Relaxed structures: amorphous SiO2/HfO2 with an oxide layer of 75% W and 25% Cs

Each slab has the added oxide between SiO2 below and HfO2 above. Learned potentials melted, quenched and relaxed it. DFT then relaxed only its middle, for up to 12 steps.

A slab (Cs2Hf24O115Si24W6), relaxed in r2SCAN:
171
Lattice="10.5 0 0 0 10.5 0 0 0 31" pbc="T T F"
O 3.287 2.171 5.443
O 3.533 9.895 5.387
O 1.272 0.677 5.476
O 3.229 7.18 5.737
O 9.991 2.781 5.83
Si 2.821 0.724 5.99
O 2.45 4.68 5.954
O 5.011 3.895 6.131
O 9.232 0.253 6.179
Si 0.002 1.269 6.237
O 7.404 2.807 6.287
Si 3.462 3.5 6.35
Si 3.416 8.642 6.418
Si 2.376 6.126 6.648
Si 8.826 3.444 6.758
O 0.836 6.633 6.81
O 8.62 5.064 6.857
Si 6.089 3.212 7.134
O 1.993 8.897 7.214
O 7.237 9.408 7.305
O 4.726 8.61 7.351
Si 8.752 9.887 7.479
O 3.221 0.674 7.597
O 6.768 6.92 7.551
Si 0.744 7.982 7.74
O 9.786 8.64 7.651
O 0.48 1.343 7.797
O 3.233 3.182 7.949
O 5.498 1.942 7.957
Si 7.53 5.58 7.973
Si 6.188 8.374 7.969
O 6.457 4.384 8.186
O 3.021 6.167 8.163
O 9.069 2.975 8.3
Si 3.953 1.817 8.498
O 8.807 0.345 8.798
Si 9.789 1.639 8.857
O 1.162 7.543 9.285
O 8.238 5.781 9.414
Si 2.525 6.679 9.61
O 6.104 8.363 9.588
O 3.783 1.802 10.075
O 10.183 1.955 10.38
O 3.669 7.545 10.355
O 2.293 5.351 10.503
Si 4.964 8.446 10.745
O 4.493 9.977 10.707
O 7.713 3.539 10.868
Si 7.907 5.169 10.863
Si 4.423 0.948 11.294
O 6.449 5.682 11.393
O 5.872 1.564 11.631
O 9.158 5.648 11.79
Si 9.898 2.041 11.975
Si 7.062 2.581 12.035
Si 2.506 4.802 12.005
O 2.282 3.21 12.146
O 5.517 8.152 12.221
O 8.368 1.647 12.388
O 3.369 0.926 12.527
O 0.633 1.116 12.543
O 4.038 5.069 12.494
O 10.136 3.468 12.693
Si 5.663 5.136 12.718
O 1.268 5.513 12.822
Si 2.071 1.805 12.907
Si 10.176 5.065 12.92
O 6.346 3.674 13.053
Si 5.392 7.789 13.819
O 5.91 6.195 13.914
O 9.692 5.587 14.346
Cs 1.242 8.495 14.391
O 1.98 1.917 14.517
O 4.008 7.988 14.495
O 6.627 8.634 14.603
O 7.262 1.551 15.024
O 8.921 3.719 15.865
O 8.702 7.354 15.921
O 3.523 0.502 15.98
O 8.904 10.067 15.95
W 9.327 5.575 16.282
W 7.384 8.614 16.294
W 2.119 1.874 16.376
W 7.594 2.528 16.386
O 2.246 3.559 16.573
Cs 4.074 5.831 16.61
O 6.102 3.304 16.78
O 0.422 5.744 16.846
O 0.469 1.332 16.914
O 6.002 10.133 16.959
O 6.338 7.532 17.084
O 0.583 9.199 17.409
W 9.782 10.308 17.54
W 4.352 10.44 17.58
O 8.293 1.514 17.798
O 8.363 5.38 17.781
O 3.567 8.908 17.911
O 3.109 1.528 17.986
O 8.361 9.029 18.034
O 9.831 0.175 19.444
O 4.684 0.36 19.388
O 6.984 3.449 19.665
O 1.719 3.483 19.734
O 1.689 6.844 19.693
O 6.941 6.954 19.712
O 4.198 3.541 19.799
O 9.47 3.482 19.75
O 4.167 6.824 19.753
O 9.44 6.946 19.805
O 2.055 10.42 19.879
O 7.248 10.445 19.926
Hf 8.173 1.805 20.012
Hf 8.168 5.2 19.951
Hf 2.836 8.5 20.009
Hf 2.924 1.836 20.096
Hf 8.104 8.561 20.096
Hf 2.876 5.166 20.198
Hf 0.287 3.455 21.249
Hf 5.615 3.481 21.226
Hf 5.561 6.924 21.221
Hf 0.287 6.906 21.254
Hf 0.448 10.457 21.261
Hf 5.703 10.493 21.269
O 1.454 1.731 21.531
O 6.729 1.765 21.523
O 6.705 5.206 21.456
O 1.427 8.626 21.486
O 4.157 8.808 21.528
O 9.441 1.645 21.65
O 1.446 5.188 21.607
O 6.659 8.662 21.563
O 9.433 8.822 21.644
O 4.201 1.642 21.67
O 9.406 5.191 21.687
O 4.173 5.213 21.752
O 0.067 3.456 23.374
O 5.315 3.461 23.358
O 0.067 6.958 23.375
O 5.316 6.963 23.354
O 0.065 10.454 23.371
O 5.314 10.464 23.357
O 2.789 3.461 23.556
O 8.041 3.464 23.562
O 2.787 6.961 23.551
O 8.043 6.966 23.563
O 2.787 10.458 23.553
O 8.039 10.467 23.564
Hf 3.906 1.71 23.839
Hf 3.905 5.213 23.838
Hf 3.905 8.711 23.836
Hf 9.157 1.714 23.858
Hf 9.158 5.214 23.858
Hf 9.157 8.716 23.857
Hf 6.567 3.465 24.945
Hf 6.567 6.966 24.943
Hf 6.566 10.466 24.946
Hf 1.327 3.458 24.953
Hf 1.325 6.959 24.953
Hf 1.325 10.457 24.951
O 0.035 1.708 25.327
O 5.276 1.717 25.314
O 0.03 5.206 25.331
O 5.275 5.218 25.312
O 0.03 8.714 25.33
O 5.275 8.715 25.31
O 2.477 1.707 25.37
O 7.718 1.717 25.381
O 2.473 5.212 25.37
O 7.715 5.216 25.375
O 2.474 8.706 25.371
O 7.715 8.717 25.376

A slab (Cs2Hf24O115Si24W6), relaxed in r2SCAN:
171
Lattice="10.5 0 0 0 10.5 0 0 0 31" pbc="T T F"
O 6.418 1.572 5.432
O 4.098 6.416 5.433
O 6.151 4.342 5.458
O 1.29 6.825 5.477
O 8.534 3.008 5.605
O 9.166 7.465 5.577
O 7.341 9.453 5.739
O 0.769 2.7 6.004
Si 6.956 3.012 6.001
O 6.619 6.899 6.009
O 4.811 10.078 5.997
O 10.021 4.987 6.067
Si 5.498 5.743 6.065
Si 6.309 0.128 6.191
Si 10.364 6.546 6.207
Si 2.75 7.057 6.172
Si 7.791 7.989 6.292
Si 9.867 3.431 6.412
O 2.774 8.665 6.403
O 2.642 0.963 6.462
Si 3.431 10.082 6.826
Si 2.055 2.389 6.96
O 3.116 3.634 6.98
O 6.863 2.955 7.634
O 5.06 5.32 7.572
O 2.64 6.227 7.566
O 6.517 0.387 7.776
O 10.346 6.828 7.818
Si 3.524 4.917 7.925
O 8.091 8.083 7.899
O 9.66 3.035 7.987
O 3.594 10.123 8.432
O 1.585 2.335 8.518
Si 6.589 1.735 8.662
Si 9.029 7.041 8.738
O 8.13 5.674 8.912
Si 0.188 2.761 9.214
O 5.202 2.083 9.421
O 3.354 4.684 9.5
O 7.663 1.386 9.829
Si 3.35 9.863 9.984
O 0.171 4.122 10.116
O 10.387 1.542 10.235
O 9.529 7.501 10.212
O 5.851 4.71 10.282
Si 7.27 5.451 10.28
O 4.206 8.53 10.375
O 1.798 9.55 10.377
O 6.858 6.965 10.691
Si 4.313 4.763 10.799
O 3.726 0.648 10.923
Si 4.763 1.899 10.983
O 8.248 4.548 11.24
O 7.104 9.598 11.187
Si 7.397 0.688 11.288
O 4.122 3.302 11.533
Si 9.851 4.357 11.509
O 3.926 6.139 11.639
Si 10.233 1.435 11.846
Si 9.711 7.314 11.826
Si 4.099 7.789 11.824
Si 6.944 8.115 11.827
O 6.068 1.449 11.854
Si 1.48 9.396 11.967
O 8.744 0.871 12.173
O 10.273 5.798 12.158
O 0.316 8.356 12.325
O 0.88 0.392 12.435
O 10.232 3.009 12.396
O 8.327 7.701 12.588
O 5.51 8.032 12.602
O 2.838 8.599 12.553
O 4.715 3.646 14.738
Cs 2.228 6.013 14.763
O 6.455 8.945 15.221
O 6.255 1.242 15.324
O 7.768 6.514 15.326
O 4.974 6.596 15.765
W 5.42 2.776 16.023
O 2.632 8.607 16.05
Cs 0.376 1.786 16.09
O 7.005 3.84 16.225
W 6.505 7.242 16.236
O 8.625 0.022 16.341
W 6.923 10.315 16.421
O 3.88 1.907 16.651
O 2.474 4.193 16.908
O 9.546 4.635 17.068
O 6.691 8.721 17.605
W 7.983 4.515 17.744
O 5.181 3.516 17.845
O 6.814 6.13 17.845
W 2.573 8.655 17.777
O 6.295 0.605 17.934
W 3.229 3.186 18.081
O 1.211 9.772 18.145
O 2.053 7.006 18.37
O 4.075 9.445 18.368
O 7.852 2.888 18.502
O 1.8 2.143 18.567
Hf 5.949 9.59 19.508
O 3.127 4.255 19.553
O 8.278 5.184 19.557
O 4.458 1.734 19.692
Hf 6.318 2.593 19.892
O 4.996 7.664 19.869
O 10.198 8.027 19.988
O 10.048 1.075 20.068
O 0.342 4.552 20.144
O 7.408 8.292 20.093
O 5.653 4.55 20.197
Hf 6.587 6.365 20.21
Hf 0.716 9.862 20.191
Hf 1.117 6.524 20.259
O 6.96 0.725 20.367
Hf 1.099 2.619 20.486
O 2.191 8.457 20.602
O 2.039 0.706 20.88
O 7.876 2.974 21.287
O 2.717 6.117 21.421
Hf 3.838 1.214 21.517
Hf 4.043 4.514 21.475
Hf 9.168 4.609 21.457
Hf 3.878 7.875 21.503
O 4.752 9.808 21.506
Hf 8.673 1.026 21.603
Hf 8.86 8.155 21.613
O 2.641 2.981 21.731
O 7.89 6.278 21.761
O 5.217 2.745 21.983
O 10.309 2.808 22.036
O 5.214 6.3 22.005
O 10.448 6.354 21.978
O 10.384 9.744 22.015
O 7.889 9.784 22.164
O 4.025 1.055 23.647
O 9.275 1.055 23.649
O 4.025 4.557 23.647
O 9.275 4.556 23.649
O 4.026 8.055 23.646
O 9.276 8.053 23.648
O 1.303 1.052 23.849
O 6.554 1.054 23.845
O 1.303 4.551 23.847
O 6.554 4.553 23.844
O 1.304 8.052 23.846
O 6.553 8.054 23.843
Hf 0.191 2.801 24.135
Hf 5.442 2.804 24.13
Hf 0.191 6.301 24.134
Hf 5.441 6.304 24.129
Hf 0.192 9.8 24.134
Hf 5.443 9.805 24.131
Hf 2.779 1.051 25.234
Hf 8.028 1.052 25.234
Hf 2.779 4.551 25.234
Hf 8.028 4.553 25.234
Hf 2.78 8.05 25.233
Hf 8.027 8.053 25.233
O 4.074 2.803 25.602
O 9.324 2.804 25.608
O 4.075 6.304 25.605
O 9.324 6.304 25.608
O 4.076 9.803 25.603
O 9.325 9.802 25.607
O 1.633 2.802 25.662
O 6.883 2.805 25.657
O 1.635 6.301 25.659
O 6.883 6.304 25.656
O 1.634 9.8 25.659
O 6.883 9.804 25.656

A slab (Cs2Hf24O115Si24W6), relaxed in r2SCAN:
171
Lattice="10.5 0 0 0 10.5 0 0 0 31" pbc="T T F"
O 2.559 4.74 5.428
O 4.433 6.752 5.441
O 5.259 4.156 5.497
O 10.474 4.151 5.765
Si 4.066 5.213 5.875
O 2.59 8.597 5.874
O 5.133 9.379 5.937
O 5.955 1.586 5.982
O 7.864 3.404 6.175
O 10.284 9.016 6.152
Si 4.122 8.143 6.28
Si 6.244 3.152 6.362
Si 1.242 4.993 6.379
O 0.971 6.608 6.411
O 7.634 10.082 6.439
Si 6.064 0.06 6.596
Si 1.165 8.214 6.582
Si 9.262 3.897 6.84
Si 8.955 9.348 7.078
O 3.843 5.244 7.474
O 9.126 5.378 7.481
O 8.441 7.936 7.652
O 5.896 3.523 7.908
O 1.379 4.453 7.931
O 4.256 7.725 7.879
O 5.434 0.229 8.095
O 9.848 2.943 8.054
O 1.408 8.662 8.115
O 6.817 6.023 8.255
Si 8.358 6.497 8.332
O 9.446 10.3 8.292
Si 3.867 6.323 8.668
Si 0.545 3.571 9.028
Si 6.134 4.733 8.969
O 2.407 6.422 9.268
Si 1.82 7.913 9.513
Si 5.897 0.545 9.596
O 7.471 0.939 9.553
O 4.856 5.512 9.692
Si 8.754 10.462 9.803
O 8.781 6.493 9.871
O 0.956 2.447 10.105
O 6.992 4.019 10.126
O 0.241 4.846 10.054
O 5.466 9.591 10.128
O 3.075 8.546 10.286
O 0.542 7.595 10.429
O 8.068 9.143 10.488
O 5.263 1.515 10.734
Si 10.176 6.228 10.652
O 9.798 0.63 10.865
Si 4.367 8.982 11.151
Si 10.396 2.077 11.334
O 9.148 3.119 11.36
Si 7.655 3.689 11.568
O 5.526 7.993 11.791
Si 7.003 8.844 11.754
O 9.894 6.12 12.236
O 3.69 9.977 12.165
Si 5.888 1.289 12.281
O 6.825 2.604 12.425
O 7.529 5.086 12.379
O 6.719 10.366 12.358
O 7.89 7.79 12.606
O 0.67 2.226 12.749
Cs 4.133 4.732 12.689
Si 8.44 6.314 12.949
O 4.729 1.395 13.393
Si 3.756 0.037 13.711
O 2.248 0.601 13.953
Si 1.134 1.676 14.241
O 8.479 6.131 14.543
O 4.253 9.526 14.746
O 10.279 1.064 14.892
O 3.798 6.663 14.937
O 7.432 1.387 15.136
O 6.938 8.389 15.151
O 1.862 2.757 15.313
O 9.571 3.326 15.714
O 9.553 8.152 15.809
W 7.879 7.249 15.981
W 8.853 1.495 16.065
O 6.234 6.022 16.233
W 4.441 6.194 16.451
O 3.584 4.598 16.788
O 1.146 9.974 16.816
Cs 5.512 10.214 16.93
O 8.927 10.455 16.993
W 2.31 3.147 17.134
O 8.755 5.538 17.124
O 0.944 4.719 17.164
W 10.37 8.968 17.302
W 9.741 4.139 17.359
O 3.657 2.073 17.523
O 8.328 2.542 17.626
O 0.774 2.26 17.693
O 4.144 7.426 17.681
O 7.796 7.84 17.732
O 0.746 7.473 17.779
O 2.467 3.559 19.175
O 9.715 3.863 19.243
O 9.99 9.209 19.156
O 6.008 0.995 19.537
O 5.949 3.466 19.458
O 5.962 6.207 19.562
O 2.508 6.258 19.642
O 5.897 8.735 19.562
O 2.548 8.774 19.586
O 2.486 1.075 19.715
O 9.501 1.258 19.712
Hf 4.264 2.244 19.785
Hf 7.657 2.259 19.753
O 9.471 6.565 19.752
Hf 7.567 7.471 19.754
Hf 0.791 2.247 19.871
Hf 0.866 7.553 19.862
Hf 4.209 7.565 19.896
Hf 5.982 4.837 21.031
O 7.895 9.005 21.048
O 7.849 3.745 21.103
Hf 2.486 4.884 21.061
Hf 9.51 5.03 21.069
Hf 2.511 10.106 21.111
Hf 6.01 10.119 21.068
Hf 9.557 10.209 21.054
O 0.756 3.738 21.23
O 4.157 3.696 21.2
O 0.71 8.982 21.353
O 4.256 8.985 21.41
O 4.321 1.019 21.484
O 7.702 1.014 21.498
O 0.777 6.241 21.539
O 4.269 6.225 21.524
O 7.678 6.225 21.517
O 0.754 1.008 21.55
O 2.502 5.102 23.193
O 6.004 5.103 23.193
O 9.505 5.102 23.192
O 2.504 10.351 23.194
O 6.002 10.352 23.194
O 9.506 10.352 23.195
O 2.504 2.377 23.386
O 6.004 2.378 23.388
O 9.501 2.378 23.386
O 2.503 7.629 23.384
O 6.004 7.629 23.388
O 9.503 7.628 23.386
Hf 0.752 1.263 23.676
Hf 4.253 1.262 23.677
Hf 7.752 1.263 23.677
Hf 0.752 6.513 23.675
Hf 4.253 6.514 23.675
Hf 7.753 6.514 23.675
Hf 2.504 3.849 24.776
Hf 6.004 3.849 24.776
Hf 9.503 3.849 24.776
Hf 2.504 9.098 24.777
Hf 6.004 9.099 24.778
Hf 9.505 9.098 24.778
O 0.752 5.143 25.149
O 4.252 5.143 25.149
O 7.755 5.142 25.149
O 0.753 2.702 25.199
O 4.253 2.702 25.202
O 7.753 2.701 25.204
O 0.754 7.951 25.201
O 4.252 7.951 25.201
O 7.754 7.95 25.203
O 0.754 10.393 25.151
O 4.253 10.393 25.152
O 7.753 10.391 25.151

A slab (Cs2Hf24O115Si24W6), relaxed in r2SCAN:
171
Lattice="10.5 0 0 0 10.5 0 0 0 31" pbc="T T F"
O 8.712 0.802 5.41
O 0.924 1.578 5.525
O 3.571 0.845 5.577
O 3.072 6.178 5.566
O 9.361 3.34 5.652
O 2.744 3.464 5.666
O 6.132 10.405 5.809
O 8.337 8.736 5.852
Si 9.87 1.815 5.99
O 0.664 5.128 5.974
O 4.128 8.732 6.036
Si 2.43 1.911 6.094
O 8.807 6.131 6.062
Si 2.249 4.91 6.215
Si 7.721 10.218 6.154
Si 4.583 10.281 6.335
Si 9.651 4.77 6.396
Si 3.612 7.319 6.622
Si 8.448 7.494 6.892
O 4.711 6.505 7.501
O 9.931 1.533 7.594
O 7.008 7.413 7.586
O 2.352 7.602 7.632
O 2.51 1.845 7.721
O 2.392 4.998 7.839
O 7.852 10.403 7.766
O 4.439 0.126 7.938
O 9.295 4.494 7.969
O 9.434 7.773 8.17
O 7.606 2.42 8.262
Si 8.604 1.15 8.447
O 6.715 4.896 8.35
Si 6.062 6.389 8.361
Si 3.667 1.329 8.74
Si 7.96 3.932 8.721
Si 2.115 6.365 8.671
O 4.771 2.489 9.116
O 0.641 6.408 9.328
Si 9.894 7.362 9.625
O 5.762 6.63 9.929
O 2.904 0.73 10.006
O 9.003 0.947 9.975
O 2.956 6.411 10.082
O 8.312 3.883 10.281
O 8.736 6.542 10.402
O 10.168 8.664 10.553
Si 5.386 2.55 10.667
O 6.605 1.476 10.903
O 5.665 4.112 11.024
Si 8.139 1.086 11.339
O 0.309 3.487 11.268
Si 5.658 5.728 11.277
Si 3.045 0.971 11.592
Si 9.274 3.657 11.579
Si 2.831 6.348 11.718
O 4.295 2.002 11.752
Si 8.465 6.361 11.996
O 8.43 10.146 12.044
Si 9.663 9.058 12.062
O 4.386 6.172 12.157
O 6.873 6.214 12.229
O 1.773 1.667 12.26
O 8.629 2.309 12.268
O 2.03 5.085 12.313
O 3.163 10.017 12.256
O 9.069 4.976 12.527
O 2.229 7.65 12.457
O 9.023 7.698 12.726
O 0.484 9.556 12.837
W 1.471 3.387 12.96
Si 2.044 9.14 13.082
Cs 5.967 8.642 13.916
O 0.088 3.226 13.983
O 2.628 3.214 14.287
O 2.426 9.376 14.603
Cs 6.6 2.828 14.997
O 8.04 10.341 15.024
O 10.406 1.018 15.76
Hf 1.11 2.678 16.12
Si 2.901 9.888 16.104
O 3.067 1.01 16.301
O 4.379 9.251 16.287
O 0.337 4.379 16.355
W 8.941 0.177 16.482
O 6.572 7.326 16.936
O 4.949 5.027 17.08
O 9.812 9.178 17.095
O 1.817 9.386 17.139
O 8.214 1.711 17.214
O 2.858 3.309 17.169
O 7.946 4.649 17.21
O 10.066 6.571 17.433
O 2.257 6.837 17.409
O 5.535 2.156 17.626
W 6.526 5.646 17.62
O 7.32 9.957 17.675
W 0.736 7.899 17.762
Hf 5.653 9.005 17.797
O 0.335 2.462 17.953
W 3.735 1.919 18.065
Hf 10.065 4.605 18.237
Hf 3.008 5.224 18.325
O 4.979 0.226 18.902
Hf 7.028 1.24 18.919
O 2.406 1.119 18.957
O 1.29 4.806 19.117
O 6.444 5.709 19.343
O 0.711 8.064 19.445
O 9.048 0.62 19.467
O 3.89 3.201 19.464
O 5.343 8.187 19.529
Hf 0.244 1.729 19.796
O 3.883 6.008 19.814
O 9.131 6.109 19.811
O 9.528 3.358 19.927
O 6.875 2.635 20.311
O 3.063 9.628 20.682
O 6.963 10.426 20.714
Hf 5.037 9.688 20.833
O 0.426 10.394 20.924
Hf 5.379 6.404 21.084
O 7.203 7.556 21.168
O 1.758 2.171 21.282
Hf 8.882 10.153 21.314
Hf 3.576 3.06 21.46
Hf 8.255 3.377 21.507
W 8.668 6.538 21.457
O 7.201 5.177 21.684
Hf 2.121 0.183 21.854
O 4.271 1.248 21.929
O 9.294 1.513 21.995
O 4.508 4.736 22.017
O 9.566 8.2 21.952
O 9.63 4.952 22.067
O 4.786 8.143 22.059
O 3.152 3.085 23.649
O 8.407 3.103 23.648
O 8.41 6.603 23.647
O 3.158 6.574 23.655
O 3.152 10.098 23.658
O 8.404 10.092 23.656
O 5.681 3.094 23.836
O 0.437 6.597 23.847
O 5.683 6.591 23.838
O 0.429 3.096 23.85
O 0.43 10.094 23.863
O 5.676 10.095 23.852
Hf 4.561 1.346 24.138
Hf 9.818 1.346 24.141
Hf 4.561 4.841 24.133
Hf 9.817 4.849 24.134
Hf 4.569 8.34 24.136
Hf 9.817 8.344 24.145
Hf 1.901 3.092 25.237
Hf 7.146 3.098 25.229
Hf 1.901 6.588 25.239
Hf 7.151 6.594 25.229
Hf 1.902 10.092 25.246
Hf 7.149 10.096 25.237
O 3.191 1.345 25.615
O 8.437 1.353 25.603
O 3.191 4.832 25.609
O 8.438 4.853 25.599
O 3.193 8.336 25.603
O 8.441 8.345 25.612
O 0.75 1.347 25.671
O 5.998 1.351 25.662
O 0.748 4.847 25.667
O 5.996 4.845 25.658
O 0.752 8.338 25.676
O 6.002 8.342 25.66

A slab (Cs2Hf24O115Si24W6), relaxed in r2SCAN:
171
Lattice="10.5 0 0 0 10.5 0 0 0 31" pbc="T T F"
O 4.519 5.859 5.368
O 6.736 7.377 5.507
O 4.384 8.617 5.47
O 4.951 3.143 5.703
O 8.844 5.83 5.846
O 5.227 0.574 5.905
Si 5.155 7.275 5.891
O 8.979 3.137 6.044
O 2.621 10.382 6.157
O 0.638 4.596 6.302
Si 4.517 4.554 6.359
Si 8.043 7.101 6.442
Si 4.161 9.939 6.376
O 9.036 8.365 6.504
O 8.569 0.456 6.551
O 1.422 2.11 6.612
Si 9.541 4.578 6.561
Si 5.426 1.963 6.72
Si 8.461 1.982 7.066
O 3.075 4.313 7.053
Si 1.598 0.597 7.193
Si 1.624 3.633 7.166
O 6.899 2.22 7.285
Si 9.264 9.726 7.34
O 0.322 10.137 7.385
O 5.689 4.797 7.466
O 5.017 7.252 7.518
O 7.51 6.721 7.94
O 4.37 9.854 8.016
O 4.508 1.939 8.074
O 9.303 4.631 8.195
Si 6.006 6.187 8.238
O 9.339 2.092 8.447
O 2.257 0.732 8.671
O 1.1 3.578 8.719
O 8.564 9.489 8.808
Si 3.866 0.668 8.857
Si 10.008 3.449 9.08
O 5.583 6.114 9.791
O 4.44 0.53 10.365
Si 8.497 9.802 10.391
O 3.05 6.317 10.514
O 4.71 8.463 10.543
O 9.633 3.259 10.647
O 6.909 10.052 10.594
Si 4.548 6.883 10.779
O 9.277 0.638 10.908
O 0.536 6.702 11.02
Si 5.383 9.85 11.022
O 8.399 5.977 11.115
O 9.165 8.581 11.147
Cs 6.589 3.932 11.348
Si 1.833 5.938 11.545
Si 9.476 7.012 11.501
O 1.565 4.332 11.64
Si 9.631 1.994 11.701
O 0.675 1.946 12.266
O 4.87 6.547 12.342
O 5.413 9.947 12.627
O 3.342 2.78 12.742
Si 1.735 3.122 12.675
O 8.501 2.187 12.888
O 2.354 6.28 13.056
O 9.764 7.178 13.145
Si 3.796 6.839 13.557
O 3.505 8.447 13.657
O 5.795 2.281 13.944
Si 4.462 9.721 13.911
O 3.578 0.582 13.981
Si 4.16 2.097 13.992
O 1.331 3.421 14.243
O 7.506 8.189 14.297
O 7.93 5.454 14.538
W 7.62 2.125 14.674
W 8.797 6.925 14.677
O 4.345 6.223 14.917
O 7.797 0.428 15.009
O 9.146 3.011 15.207
Cs 0.896 9.625 15.217
O 5.179 9.587 15.314
O 3.616 2.745 15.365
O 10.434 6.549 15.599
W 1.903 3.236 16.006
Hf 6.915 9.108 16.101
O 7.133 2.672 16.385
O 8.588 7.939 16.429
O 0.264 4.036 16.713
O 2.665 4.689 16.754
O 1.566 1.761 16.893
Hf 4.356 6.253 16.912
O 2.603 7.184 17.017
O 6.109 7.372 17.101
O 9.371 1.453 17.184
W 8.984 3.235 17.227
Hf 0.962 6.088 17.24
O 8.372 4.996 17.316
O 5.169 4.325 17.425
O 7.174 10.12 17.781
Hf 7.995 6.85 18.085
O 0.334 9.661 18.069
O 10.041 6.818 18.527
Hf 0.133 0.958 18.787
W 5.734 3.286 18.778
O 10.003 3.114 18.903
O 7.56 3.111 18.954
O 5.007 1.714 19.095
O 1.584 5.235 19.061
O 4.256 6.227 19.101
Si 7.66 10.079 19.336
O 8.441 8.6 19.427
O 8.731 0.792 19.718
O 1.749 1.942 19.698
O 7.187 6.099 19.692
Hf 0.037 8.517 19.735
O 1.917 7.762 19.814
O 5.193 4.098 20.223
W 2.863 6.307 20.225
O 6.43 10.086 20.348
Hf 1.051 3.735 20.394
O 0.527 10.268 20.553
O 9.791 4.639 20.871
Hf 8.555 2.867 20.974
O 3.634 10.088 21.13
O 2.555 4.772 21.22
Hf 5.208 0.83 21.278
Hf 5.803 5.82 21.323
Hf 8.712 6.241 21.314
Hf 2.109 0.718 21.366
O 10.235 7.512 21.546
O 3.876 7.005 21.574
O 6.928 2.021 21.701
O 10.494 2.355 21.659
O 7.347 4.587 21.688
O 3.587 2.099 21.765
O 7.006 7.317 21.809
O 1.806 0.875 23.399
O 5.298 0.873 23.401
O 8.793 0.873 23.401
O 1.802 6.131 23.375
O 5.295 6.126 23.379
O 8.794 6.128 23.376
O 1.802 3.401 23.585
O 5.298 3.399 23.595
O 8.798 3.398 23.59
O 1.805 8.658 23.573
O 5.307 8.656 23.576
O 8.802 8.656 23.574
Hf 0.051 2.287 23.882
Hf 3.55 2.283 23.887
Hf 7.047 2.285 23.888
Hf 0.053 7.541 23.853
Hf 3.554 7.539 23.855
Hf 7.053 7.538 23.857
Hf 1.801 4.879 24.964
Hf 5.298 4.879 24.971
Hf 8.8 4.879 24.966
Hf 1.805 10.117 24.977
Hf 5.305 10.117 24.98
Hf 8.803 10.117 24.979
O 0.049 6.171 25.325
O 3.547 6.171 25.332
O 7.047 6.172 25.333
O 0.052 0.912 25.352
O 3.552 0.911 25.361
O 7.047 0.913 25.362
O 0.052 3.732 25.4
O 3.546 3.729 25.407
O 7.05 3.732 25.405
O 0.054 8.969 25.391
O 3.556 8.967 25.391
O 7.057 8.968 25.396
